Relaxed structures: Fm-3m Rb2O(111) on R-3 MgPSe3(0001)

7 cells of Rb2O(111) on 4 of MgPSe3(0001), with [3-1-2] along [1-210]; the film is strained by +1.9% and +1.9% in the plane and −2.3% along its normal. The learned potential PET-MAD placed the film on the substrate, for up to three pairs of terminations. DFT then relaxed up to 6 Å on each side of the interface, with the rest of the substrate held and the rest of the film rigid, and the same atoms of each slab alone.

The interface (24 Mg, 35 O, 24 P, 70 Rb and 72 Se atoms), relaxed in r2SCAN+rVV10:
225
Lattice="12.7836 0 0 -6.3918 11.0709 0 0 0 51.2" pbc="T T F"
Se 4.251 0.018 6.866
Se 10.643 0.018 6.866
Se 1.085 1.837 6.865
Se 7.476 1.837 6.865
Se 4.244 3.675 6.866
Se 10.636 3.675 6.866
Se 1.055 5.553 6.866
Se 7.447 5.553 6.866
Se -2.111 7.373 6.865
Se 4.281 7.373 6.865
Se 1.048 9.21 6.866
Se 7.44 9.21 6.866
P 3.195 1.844 7.468
P 9.586 1.844 7.468
P -0.001 7.38 7.468
P 6.39 7.38 7.468
Mg 6.388 0.001 8.589
Mg 12.78 0.001 8.589
Mg -0.004 3.691 8.572
Mg 6.388 3.691 8.572
Mg 3.192 5.537 8.589
Mg 9.584 5.537 8.589
Mg -3.199 9.227 8.572
Mg 3.192 9.227 8.572
P 3.195 1.847 9.681
P 9.587 1.847 9.681
P -0.001 7.382 9.681
P 6.391 7.382 9.681
Se 2.148 0.017 10.287
Se 8.54 0.017 10.287
Se 5.304 1.856 10.29
Se 11.695 1.856 10.29
Se 2.131 3.669 10.286
Se 8.523 3.669 10.286
Se -1.048 5.552 10.287
Se 5.344 5.552 10.287
Se 2.108 7.391 10.29
Se 8.499 7.391 10.29
Se -1.064 9.204 10.286
Se 5.327 9.204 10.286
Se 1.035 1.837 13.574
Se 7.427 1.837 13.574
Se -2.122 3.72 13.574
Se 4.269 3.72 13.574
Se 1.087 5.513 13.574
Se 7.479 5.513 13.574
Se -2.161 7.373 13.574
Se 4.231 7.373 13.574
Se -5.318 9.256 13.574
Se 1.073 9.256 13.574
Se -2.109 11.049 13.574
Se 4.283 11.049 13.574
P 0 0 14.178
P 6.392 0 14.178
P -3.196 5.535 14.178
P 3.196 5.535 14.178
Mg 3.196 1.845 15.26
Mg 9.588 1.845 15.26
Mg 0 3.69 15.31
Mg 6.392 3.69 15.31
Mg 0 7.381 15.26
Mg 6.392 7.381 15.26
Mg -3.196 9.226 15.31
Mg 3.196 9.226 15.31
P 0 0 16.393
P 6.392 0 16.393
P -3.196 5.535 16.393
P 3.196 5.535 16.393
Se 2.109 0.022 16.997
Se 8.501 0.022 16.997
Se 5.318 1.815 16.997
Se 11.71 1.815 16.997
Se 2.161 3.698 16.997
Se 8.553 3.698 16.997
Se -1.087 5.558 16.997
Se 5.305 5.558 16.997
Se 2.122 7.351 16.997
Se 8.514 7.351 16.997
Se -1.035 9.234 16.997
Se 5.357 9.234 16.997
Se 7.403 1.82 20.25
Se 1.16 9.187 20.239
Se 4.333 11.025 20.247
Se 1.046 1.929 20.282
Se 4.257 3.608 20.287
Se -2.123 3.774 20.289
Se 7.413 5.48 20.304
Se 1.01 5.579 20.3
Se 4.358 7.395 20.285
Se -2.173 7.436 20.538
Se -5.235 9.194 20.533
Se -2.191 10.986 20.499
P -0.015 3.736 20.899
P 6.37 3.65 20.881
P 3.258 9.206 20.851
P -3.189 9.214 21.374
Mg 9.602 1.84 21.803
Mg 3.205 5.523 21.863
Mg 0.049 0.047 22.025
Mg 0.018 10.992 21.986
Mg 3.16 1.825 22.064
Mg 9.535 5.548 22.092
Mg 6.429 7.344 22.098
Mg 0.02 7.426 22.063
P 6.362 3.609 23.107
P -0.028 3.74 23.129
P 3.268 9.235 23.074
Se 8.649 0.044 23.587
Se 5.345 1.775 23.718
Se 11.611 1.945 23.674
Se 8.485 3.516 23.665
Se 2.088 3.815 23.727
Se 5.222 5.394 23.721
Se 2.298 7.354 23.665
P -3.186 9.221 23.679
Se -0.74 9.235 23.748
Se 5.346 9.285 23.738
Se 1.996 0.23 23.758
Se -1.061 5.55 23.795
Se 8.373 7.122 23.825
Rb 5.984 7.596 26.725
Rb 0.481 1.345 26.762
Rb 9.547 4.75 26.75
Rb 1.174 6.168 26.784
Rb 4.82 3.126 26.868
Rb -2.379 9.423 26.872
Rb 2.115 10.904 26.958
O 2.2 3.557 28.144
O 6.718 5.184 28.133
O -1.47 6.652 28.149
O 5.828 0.4 28.19
O 10.384 1.915 28.161
O 3.016 8.305 28.174
O -5.074 9.881 28.161
Rb 7.663 2.557 28.847
Rb 4.953 10.345 28.822
Rb 3.116 0.931 28.945
Rb -0.562 3.999 28.873
Rb 3.961 5.731 28.904
Rb -4.187 7.258 28.92
Rb 0.317 8.783 28.919
Rb 5.859 0.396 30.883
Rb 10.389 1.935 30.861
Rb 2.179 3.565 30.87
Rb 6.733 5.139 30.859
Rb -1.466 6.676 30.872
Rb 3.087 8.324 30.884
Rb -5.129 9.883 30.876
O 3.095 0.915 31.828
O 7.66 2.497 31.828
O -0.558 4.079 31.828
O 4.008 5.66 31.828
O 8.573 7.242 31.828
O 0.355 8.823 31.828
O 4.921 10.405 31.828
Rb 0.354 1.439 32.771
Rb 4.92 3.021 32.771
Rb 9.485 4.602 32.771
Rb 1.267 6.184 32.771
Rb 5.833 7.766 32.771
Rb -2.385 9.347 32.771
Rb 2.18 10.929 32.771
Rb 3.093 0.912 34.67
Rb 7.659 2.494 34.67
Rb -0.559 4.075 34.67
Rb 4.007 5.657 34.67
Rb 8.572 7.239 34.67
Rb 0.354 8.82 34.67
Rb 4.92 10.402 34.67
O 0.355 1.443 35.61
O 4.921 3.024 35.61
O 9.486 4.606 35.61
O 1.268 6.187 35.61
O 5.834 7.769 35.61
O -2.384 9.351 35.61
O 2.181 10.932 35.61
Rb 5.833 0.385 36.553
Rb 10.398 1.966 36.553
Rb 2.18 3.548 36.553
Rb 6.746 5.13 36.553
Rb -1.472 6.711 36.553
Rb 3.093 8.293 36.553
Rb -5.125 9.874 36.553
Rb 0.354 1.44 38.453
Rb 4.92 3.021 38.453
Rb 9.485 4.603 38.453
Rb 1.267 6.184 38.453
Rb 5.833 7.766 38.453
Rb -2.385 9.347 38.453
Rb 2.18 10.929 38.453
O 5.834 0.388 39.392
O 10.399 1.97 39.392
O 2.182 3.551 39.392
O 6.747 5.133 39.392
O -1.471 6.715 39.392
O 3.095 8.296 39.392
O -5.123 9.878 39.392
Rb 3.095 0.911 40.332
Rb 7.661 2.493 40.332
Rb -0.557 4.074 40.332
Rb 4.008 5.656 40.332
Rb 8.574 7.238 40.332
Rb 0.356 8.819 40.332
Rb 4.921 10.401 40.332
Rb 5.837 0.387 42.262
Rb 10.402 1.969 42.262
Rb 2.184 3.55 42.262
Rb 6.75 5.132 42.262
Rb -1.468 6.713 42.262
Rb 3.098 8.295 42.262
Rb -5.12 9.876 42.262
O 3.097 0.907 43.179
O 7.662 2.489 43.179
O -0.556 4.07 43.179
O 4.01 5.652 43.179
O 8.575 7.233 43.179
O 0.357 8.815 43.179
O 4.923 10.396 43.179
Rb 0.359 1.44 44.312
Rb 4.924 3.021 44.312
Rb 9.49 4.603 44.312
Rb 1.272 6.184 44.312
Rb 5.837 7.766 44.312
Rb -2.381 9.348 44.312
Rb 2.185 10.929 44.312

The strained slab of Fm-3m Rb2O(111) alone (35 O and 70 Rb atoms), relaxed in r2SCAN+rVV10:
105
Lattice="12.7836 0 0 -6.3918 11.0709 0 0 0 30.72" pbc="T T F"
Rb 0.344 1.428 6.747
Rb 4.91 3.009 6.747
Rb 9.476 4.591 6.747
Rb 1.258 6.172 6.747
Rb 5.823 7.754 6.747
Rb -2.395 9.335 6.747
Rb 2.171 10.917 6.747
O 5.821 0.373 7.809
O 10.387 1.954 7.809
O 2.169 3.536 7.809
O 6.734 5.117 7.809
O -1.484 6.699 7.809
O 3.082 8.281 7.809
O -5.136 9.862 7.809
Rb 3.083 0.901 8.726
Rb 7.648 2.482 8.726
Rb -0.57 4.064 8.726
Rb 3.996 5.645 8.726
Rb 8.561 7.227 8.726
Rb 0.343 8.809 8.726
Rb 4.909 10.39 8.726
Rb 5.822 0.375 10.642
Rb 10.388 1.957 10.642
Rb 2.17 3.538 10.642
Rb 6.735 5.12 10.642
Rb -1.483 6.702 10.642
Rb 3.083 8.283 10.642
Rb -5.135 9.865 10.642
O 3.084 0.905 11.576
O 7.65 2.487 11.576
O -0.569 4.069 11.576
O 3.997 5.65 11.576
O 8.563 7.232 11.576
O 0.345 8.813 11.576
O 4.91 10.395 11.576
Rb 0.343 1.429 12.519
Rb 4.909 3.011 12.519
Rb 9.475 4.592 12.519
Rb 1.257 6.174 12.519
Rb 5.822 7.755 12.519
Rb -2.396 9.337 12.519
Rb 2.17 10.918 12.519
Rb 3.083 0.902 14.419
Rb 7.649 2.484 14.419
Rb -0.57 4.065 14.419
Rb 3.996 5.647 14.419
Rb 8.562 7.228 14.419
Rb 0.344 8.81 14.419
Rb 4.909 10.392 14.419
O 0.345 1.432 15.358
O 4.91 3.014 15.358
O 9.476 4.596 15.358
O 1.258 6.177 15.358
O 5.823 7.759 15.358
O -2.395 9.34 15.358
O 2.171 10.922 15.358
Rb 5.822 0.375 16.302
Rb 10.388 1.956 16.302
Rb 2.17 3.538 16.302
Rb 6.735 5.119 16.302
Rb -1.483 6.701 16.302
Rb 3.083 8.283 16.302
Rb -5.135 9.864 16.302
Rb 0.344 1.429 18.201
Rb 4.909 3.011 18.201
Rb 9.475 4.592 18.201
Rb 1.257 6.174 18.201
Rb 5.822 7.755 18.201
Rb -2.396 9.337 18.201
Rb 2.17 10.919 18.201
O 5.823 0.378 19.141
O 10.389 1.96 19.141
O 2.171 3.541 19.141
O 6.736 5.123 19.141
O -1.482 6.704 19.141
O 3.084 8.286 19.141
O -5.134 9.867 19.141
Rb 3.085 0.901 20.08
Rb 7.65 2.483 20.08
Rb -0.568 4.064 20.08
Rb 3.998 5.646 20.08
Rb 8.563 7.227 20.08
Rb 0.345 8.809 20.08
Rb 4.911 10.39 20.08
Rb 5.826 0.377 22.01
Rb 10.392 1.958 22.01
Rb 2.174 3.54 22.01
Rb 6.739 5.122 22.01
Rb -1.479 6.703 22.01
Rb 3.087 8.285 22.01
Rb -5.131 9.866 22.01
O 3.086 0.897 22.927
O 7.652 2.478 22.927
O -0.566 4.06 22.927
O 3.999 5.642 22.927
O 8.565 7.223 22.927
O 0.347 8.805 22.927
O 4.912 10.386 22.927
Rb 0.348 1.429 24.061
Rb 4.914 3.011 24.061
Rb 9.479 4.593 24.061
Rb 1.261 6.174 24.061
Rb 5.827 7.756 24.061
Rb -2.391 9.337 24.061
Rb 2.174 10.919 24.061
